Relaxed crystal structures

Zr16BC15 (Im-3m), no spin, relaxed in r2SCAN:
{"group": "Im-3m", "cell": {"a": 9.444}, "sites": [["B", "2a", 0, 0, 0], ["C", "6b", 0, 0.5, 0.5], ["C", "24h", 0, 0.2506, 0.2506], ["Zr", "12e", 0.2538, 0, 0], ["Zr", "8c", 0.25, 0.25, 0.25], ["Zr", "12d", 0.25, 0, 0.5]]}

Zr2Al3C4 (P63/mmc), relaxed in PBEsol:
{"group": "P6_3/mmc", "cell": {"a": 3.337, "c": 22.101}, "sites": [["Zr", "4f", "1/3", "2/3", 0.5585], ["Al", "2c", "1/3", "2/3", 0.25], ["Al", "4e", 0, 0, 0.159], ["C", "2a", 0, 0, 0], ["C", "2b", 0, 0, 0.25], ["C", "4f", "1/3", "2/3", 0.1278]]}
